Relaxed structures: amorphous Ge36S64

A learned potential made each cell by melting and quenching, and set its density. DFT then relaxed only the atoms.

A cell of the glass (Ge29S51), relaxed in r2SCAN-D3:
80
Lattice="13.0839 0 0 0 13.0839 0 0 0 13.0839" pbc="T T T"
S 5.376 5.988 0.03
S 1.979 7.455 0.314
S 11.303 8.935 0.251
S 8.15 10.7 0.416
S 3.058 2.941 0.478
S 12.422 5.296 1.136
Ge 3.072 11.267 1.186
Ge 4.66 4.263 1.256
Ge 3.941 7.099 1.295
Ge 12.966 12.074 1.382
S 4.695 9.271 1.635
S 6.438 3.015 1.771
S 1.032 10.326 1.979
S 0.621 1.029 2.056
S 10.351 2.702 2.085
S 10.971 12.188 2.394
Ge 11.132 4.788 2.78
S 3.704 5.546 2.873
Ge 11.71 1.101 3.015
S 9.347 6.135 3.006
Ge 5.146 9.688 3.815
S 4.665 11.868 3.836
S 7.156 9.048 4.512
S 8.312 12.435 4.503
S 12.308 4.642 4.666
S 8.886 3.264 5.034
Ge 8.616 5.518 5.012
S 3.906 8.333 5.061
S 6.409 5.548 5.195
Ge 6.21 12.746 5.156
S 11.684 1.133 5.265
S 5.828 1.778 5.471
Ge 11.035 3.194 5.753
Ge 5.921 7.658 5.781
Ge 3.063 2.717 6.119
Ge 12.021 11.007 6.452
S 9.766 6.648 6.554
Ge 8.549 11.896 6.668
S 12.975 8.851 6.905
S 2.626 0.626 6.952
Ge 7.355 2.605 7.07
S 9.816 10.247 7.142
S 6.297 11.493 7.066
S 1.195 3.771 7.523
S 2.527 6.825 7.666
S 8.629 0.698 7.904
S 10.964 3.364 7.947
S 4.596 3.693 7.867
S 6.109 7.995 7.955
Ge 9.909 5.308 8.341
S 3.128 10.279 8.32
Ge 1.138 1.399 8.518
Ge 0.939 9.903 8.48
Ge 2.857 4.77 8.56
Ge 3.962 8.228 8.576
S 12.925 11.763 8.642
Ge 6.303 0.076 8.924
S 8.009 4.964 9.417
S 11.058 6.293 9.985
S 7.034 11.34 10.168
S 10.368 10.358 10.437
S 2.7 1.122 10.455
S 0.567 8.727 10.559
S 2.501 4.834 10.746
S 4.302 7.79 10.706
Ge 9.156 5.906 11.122
S 5.729 3.139 11.153
Ge 3.469 2.92 11.342
S 8.005 7.734 11.731
Ge 2.593 8.788 11.718
Ge 12.166 10.19 11.706
S 3.148 10.857 12.002
Ge 7.33 12.263 12.144
S 8.465 1.131 12.224
Ge 9.401 9.381 12.196
S 12.871 12.217 12.225
S 9.197 4.548 12.836
Ge 6.48 1.949 12.872
Ge 11.373 3.569 12.927
S 5.462 13.056 13.073

A cell of the glass (Ge29S52), relaxed in r2SCAN-D3:
81
Lattice="13.1396 0 0 0 13.1396 0 0 0 13.1396" pbc="T T T"
S 4.102 2.325 0.16
S 11.444 4.386 0.673
Ge 3.773 4.621 0.658
Ge 0.451 3.864 0.876
S 6.087 12.393 1.101
S 10.539 7.851 1.409
S 0.733 1.73 1.619
Ge 7.173 5.995 1.566
Ge 8.329 12.466 1.803
S 6.537 8.094 1.906
S 3.4 9.952 1.894
S 1.993 5.064 1.963
Ge 5.512 1.512 2.115
S 5.506 4.616 2.12
Ge 10.705 5.814 2.244
S 9 10.425 2.222
Ge 4.797 11.321 2.728
S 8.697 5.04 2.885
Ge 10.659 1.731 3.027
S 3.74 0.184 3.23
S 8.371 1.035 3.155
S 11.706 12.772 3.17
Ge 1.565 10.491 3.467
S 1.559 8.15 4.04
S 11.686 9.562 4.007
S 11.933 5.716 4.072
Ge 6.514 8.424 4.119
Ge 9.537 10 4.361
S 6.136 10.642 4.357
Ge 12.712 7.742 4.835
S 4.975 7.032 4.932
S 8.472 8.205 5.147
Ge 11.225 12.671 5.3
Ge 3.274 0.033 5.529
S 2.858 11.046 5.487
S 11.3 1.788 5.596
S 9.24 11.709 5.738
S 1.561 1.421 5.906
S 7.377 4.555 6.081
S 3.764 4.348 6.596
S 5.081 0.801 6.651
Ge 5.545 5.729 6.687
S 12.584 11.618 6.69
S 12.305 7.194 6.959
S 2.613 8.254 7.284
Ge 0.605 0.174 7.52
S 5.51 10.353 7.624
S 8.543 1.124 7.694
Ge 10.595 2.004 7.752
Ge 4.494 2.647 7.838
Ge 7.916 3.29 7.85
Ge 0.817 7.613 8.444
S 9.973 4.014 8.457
Ge 4.422 8.637 8.531
S 2.168 12.066 8.532
S 5.744 6.784 8.629
S 12.415 1.392 8.904
S 6.177 3.26 9.217
S 2.889 2.368 9.369
S 0.987 5.823 9.661
S 0.22 9.412 9.68
Ge 8.258 9.675 9.772
Ge 5.975 10.872 9.804
S 9.886 11.373 9.845
Ge 3.198 0.243 9.996
S 5.344 13.007 10.337
S 4.408 9.406 10.619
S 10.729 7.315 10.908
Ge 2.352 7.19 11.128
Ge 12.506 8.586 11.553
S 1.92 12.931 11.82
S 1.069 3.46 11.91
S 4.063 5.802 12.036
Ge 9.988 11.105 11.998
S 8.285 9.565 12.298
S 7.853 5.989 12.567
Ge 9.415 7.575 12.645
S 11.924 10.4 12.79
Ge 1.95 1.675 12.906
S 0.774 7.523 12.856
S 9.37 13.01 13.035

A cell of the glass (Ge29S52), relaxed in r2SCAN-D3:
81
Lattice="13.1396 0 0 0 13.1396 0 0 0 13.1396" pbc="T T T"
Ge 8.036 1.705 0.073
S 12.582 2.732 0.536
Ge 7.447 4.682 0.538
S 6.015 3.006 0.861
Ge 1.158 4.069 1.018
S 4.85 10.113 1.101
S 0.305 12.472 1.388
Ge 6.801 10.987 1.589
S 2.42 2.508 2.03
Ge 0.432 1.451 2.103
S 12.136 9.314 2.226
S 8.283 9.437 2.157
S 2.314 8.407 2.341
S 0.18 5.528 2.39
S 8.15 5.751 2.381
Ge 4.275 9.168 3.033
Ge 12.312 11.424 2.985
S 6.634 12.691 3.074
S 10.23 12.16 3.451
Ge 1.721 6.621 3.566
S 5.704 7.679 3.644
Ge 9.227 10.235 4.02
S 12.648 1.477 4.089
Ge 7.811 4.624 4.23
S 3.25 5.268 4.324
Ge 12.417 8.953 4.417
S 6.687 2.71 4.486
S 3.974 10.692 4.696
S 0.152 10.951 4.93
Ge 6.016 11.522 4.892
S 9.89 4.52 4.968
S 10.316 8.619 5.11
S 2.776 0.728 5.235
S 0.463 7.313 5.305
Ge 4.495 6.926 5.505
Ge 1.055 2.36 5.625
S 7.707 10.363 5.682
S 6.66 5.734 5.919
S 9.919 1.106 6.109
Ge 6.35 3.56 6.534
Ge 9.83 3.216 6.77
S 5.987 12.957 6.802
Ge 4.012 0.974 6.982
S 0.085 0.868 7.494
S 4.428 3.152 7.518
Ge 11.008 0.139 7.792
S 11.586 4.179 7.76
S 10.577 11.197 7.784
S 7.94 3.194 8.034
S 4.804 9.831 8.097
S 3.374 0.084 8.927
Ge 12.469 2.476 8.884
S 1.226 10.118 8.98
Ge 5.157 11.835 8.99
S 5.109 6.33 9.05
S 1.513 6.488 9.263
S 11.241 8.425 9.333
S 10.81 1.259 9.749
S 8.65 5.94 9.757
Ge 5.205 8.382 9.808
S 1.127 2.992 10.04
Ge 11.004 10.679 10.119
S 0.151 11.353 10.195
Ge 6.586 4.969 10.272
Ge 1.657 8.434 10.404
S 7.165 9.162 10.544
Ge 0.879 5.082 10.841
S 7.037 1.384 10.9
Ge 8.268 7.384 11.322
Ge 11.657 7.542 11.272
S 11.894 5.299 11.384
S 3.676 8.687 11.41
Ge 6.063 12.575 11.448
Ge 4.919 2.351 11.731
S 0.351 8.414 12.224
S 4.295 0.157 12.494
S 2.348 5.047 12.537
S 6.521 6.389 12.504
S 9.095 3.719 12.646
S 9.923 7.908 12.696
S 7.637 11.601 12.736

A cell of the glass (Ge29S51), relaxed in r2SCAN-D3:
80
Lattice="13.0839 0 0 0 13.0839 0 0 0 13.0839" pbc="T T T"
Ge 2.024 4.993 0.018
S 0.52 6.804 0.524
Ge 4.48 10.206 0.69
Ge 12.468 11.253 0.876
Ge 1.536 8.552 1.274
S 6.61 10.536 1.335
S 3.658 12.14 1.415
S 6.525 1.214 1.528
S 10.966 9.798 1.575
S 9.857 2.142 1.656
S 3.714 8.42 1.773
S 0.063 3.047 1.868
S 3.1 4.828 2.154
Ge 5.694 12.371 2.252
S 0.36 12.615 2.357
Ge 10.562 6.133 2.476
S 8.204 5.618 2.622
Ge 8.234 1.333 2.937
Ge 11.43 2.583 3.165
Ge 1.884 3.362 3.194
S 0.99 9.085 3.455
S 8.885 12.346 3.484
S 3.128 1.536 3.553
Ge 11.816 9.269 3.568
S 6.242 8.496 4.24
S 10.938 4.469 4.32
S 10.643 7.635 4.332
Ge 8.63 4.515 4.416
Ge 12.65 12.595 4.417
S 5.487 12.339 4.506
S 7.73 2.515 4.776
Ge 1.138 6.8 4.77
S 11.407 1.276 4.927
S 3.447 6.465 5.075
S 11.511 10.825 5.137
Ge 7.497 11.649 5.089
S 7.69 9.422 5.348
S 1.22 3.546 5.362
Ge 2.273 1.571 5.603
Ge 4.595 8.178 5.713
S 1.176 12.727 5.938
S 3.44 10.026 6.067
S 8.27 5.809 6.209
S 0.393 7.899 6.687
S 3.939 1.371 7.066
S 8.228 12.344 7.127
Ge 2.048 9.081 7.544
S 10.217 2.855 7.601
Ge 8.625 4.39 7.873
S 6.658 3.387 8.094
Ge 5.167 7.93 8.148
Ge 12.196 10.32 8.169
S 9.136 8.705 8.295
Ge 8.033 10.57 8.46
S 1.288 10.743 8.739
S 5.828 10.126 8.902
S 11.549 12.69 8.918
Ge 0.1 1.679 8.96
S 3.141 7.793 8.993
Ge 3.542 1.884 9.241
S 3.357 4.149 9.307
S 6.204 6.694 9.719
Ge 10.254 3.112 9.828
S 9.374 5.194 9.826
Ge 6.816 2.518 10.13
S 5.314 0.878 10.171
S 1.856 0.946 10.296
S 8.637 11.191 10.631
Ge 9.418 8.715 10.669
S 11.695 9.561 10.695
Ge 10.949 11.64 10.746
S 8.779 1.667 10.757
S 12.176 2.787 10.768
Ge 4.727 5.154 10.759
Ge 6.203 9.132 11.116
S 4.176 10.022 11.596
S 6.275 3.935 11.759
S 3.806 6.37 12.295
S 11.453 12.728 12.601
S 1.154 10.323 12.994

A cell of the glass (Ge29S52), relaxed in r2SCAN-D3:
81
Lattice="13.1396 0 0 0 13.1396 0 0 0 13.1396" pbc="T T T"
S 11.784 7.98 0.087
S 6.556 5.611 0.344
S 10.243 5.167 0.399
S 8.288 2.498 0.625
S 3.148 11.647 0.659
Ge 5.192 10.712 0.913
S 10.459 11.318 0.974
Ge 8.306 4.602 1.337
S 1.576 6.903 1.406
S 4.335 8.564 1.353
Ge 6.019 7.096 1.893
Ge 12.814 7.89 2.038
S 0.323 0.135 2.45
S 6.422 11.566 2.461
Ge 11.996 11.556 2.527
S 7.688 8.171 2.682
S 1.355 3.814 3.022
Ge 2.954 7.155 3.121
S 0.164 9.817 3.064
S 11.157 2.887 3.266
S 4.447 2.109 3.416
S 4.742 5.962 3.421
S 11.618 6.506 3.351
S 8.231 4.921 3.572
S 7.942 1.214 3.815
Ge 12.646 4.621 3.989
Ge 6.304 9.703 3.961
Ge 12.193 0.929 4.082
S 10.788 12.369 4.245
Ge 9.067 3.048 4.427
Ge 2.713 2.882 4.601
Ge 5.989 1.537 4.966
S 1.909 7.674 5.009
S 8.408 10.278 4.974
S 1.982 0.963 5.501
S 5.8 12.681 5.886
S 0.057 1.388 6.032
S 3.349 4.373 6.123
S 12.761 4.863 6.175
Ge 1.66 5.781 6.331
Ge 8.14 12.565 6.262
S 6.237 3.171 6.387
S 9.792 3.099 6.455
S 6.187 8.258 6.859
Ge 8.263 9.074 6.855
S 10 7.881 7.2
Ge 7.89 2.036 7.596
Ge 8.72 6.048 8.185
S 7.992 10.835 8.343
S 1.35 6.448 8.422
S 5.008 5.414 8.511
S 11.515 11.657 8.719
Ge 5.907 7.441 8.948
S 1.752 12.254 8.93
S 10.76 1.717 9.226
S 5.293 12.198 9.347
S 7.606 3.296 9.52
S 10.604 5.42 9.451
S 3.869 2.225 9.563
Ge 3.29 6.269 9.568
Ge 9.621 11.242 9.826
S 0.476 3.209 9.992
S 7.746 7.349 10.038
S 4.1 8.288 10.004
Ge 3.453 0.07 10.05
Ge 9.724 3.519 10.079
Ge 13.056 12.359 10.216
Ge 12.369 1.537 10.736
Ge 2.448 3.122 11.015
S 8.605 12.903 10.961
S 9.905 9.453 11.107
Ge 6.486 12.217 11.263
S 2.94 5.237 11.532
S 0.281 10.899 11.881
S 6.271 10.18 12.173
Ge 3.61 0.221 12.467
Ge 10.006 3.198 12.495
Ge 11.464 10.082 12.559
S 5.789 0.664 12.654
S 11.714 1.788 12.844
S 2.376 2.014 12.987

A cell of the glass (Ge29S51), relaxed in r2SCAN-D3:
80
Lattice="13.0839 0 0 0 13.0839 0 0 0 13.0839" pbc="T T T"
Ge 7.83 7.608 0.058
S 2.406 7.297 0.325
S 9.415 2.474 0.399
S 5.781 6.76 0.405
S 4.243 0.489 0.495
Ge 8.005 4.159 0.488
S 3.154 3.946 0.567
Ge 8.302 10.426 0.729
S 10.017 11.914 0.847
Ge 6.606 0.565 0.924
S 12.402 4.181 1.263
S 6.561 11.369 1.598
Ge 3.354 2.042 1.683
Ge 2.388 5.641 1.827
S 1.361 1.002 1.896
S 8.553 8.544 1.939
S 6.581 4.374 2.243
Ge 0.018 2.574 2.527
Ge 0.041 5.773 2.826
S 3.431 10.908 3.158
S 11.445 1.466 3.477
S 3.829 6.037 3.583
S 4.214 2.217 3.798
S 9.693 4.925 3.779
S 0.641 8.814 3.963
Ge 7.658 4.068 4.136
S 1.025 3.907 4.27
Ge 10.274 2.954 4.625
Ge 1.727 10.659 4.603
Ge 3.564 4.153 4.651
S 0.161 12.25 4.743
S 8.27 2.021 4.812
Ge 4.636 10.716 5.015
S 10.223 8.551 5.086
S 6.171 9.126 5.504
S 5.929 12.446 5.572
Ge 12.377 8.485 5.7
S 6.804 5.157 5.945
Ge 0.217 2.827 6.243
S 2.902 10.44 6.428
Ge 0.668 0.421 6.504
S 11.198 3.387 6.601
Ge 4.86 4.425 6.823
S 12.906 6.609 6.753
Ge 6.798 10.81 6.827
S 2.811 0.4 6.926
Ge 10.132 9.438 7.125
S 12.276 10.053 7.296
S 8.912 11.269 7.341
S 1.535 3.836 7.751
S 3.404 7.891 7.935
S 5.029 2.6 8.133
S 12.423 0.425 8.31
Ge 2.854 2.099 8.343
Ge 4.563 6.142 8.629
Ge 11.84 6.89 8.747
S 9.814 7.849 8.664
S 5.635 10.942 8.749
S 6.472 7.247 9.117
Ge 4.962 8.897 9.196
S 11.519 4.865 9.555
Ge 9.226 4.704 9.828
S 9.466 2.407 9.873
S 1.567 11.064 9.867
Ge 0.66 13.076 10.093
S 0.246 7.639 10.262
S 2.368 1.439 10.398
S 10.996 10.637 10.402
S 3.756 5.373 10.579
Ge 13.026 9.764 10.725
S 4.15 9.18 11.248
Ge 8.176 1.981 11.609
S 7.219 0.046 11.715
S 8.022 9.374 11.82
S 12.462 0.465 11.866
S 6.633 3.607 11.923
Ge 4.153 7.099 12.001
Ge 11.532 11.548 12.367
S 9.25 5.893 12.843
S 13.08 10.053 12.95
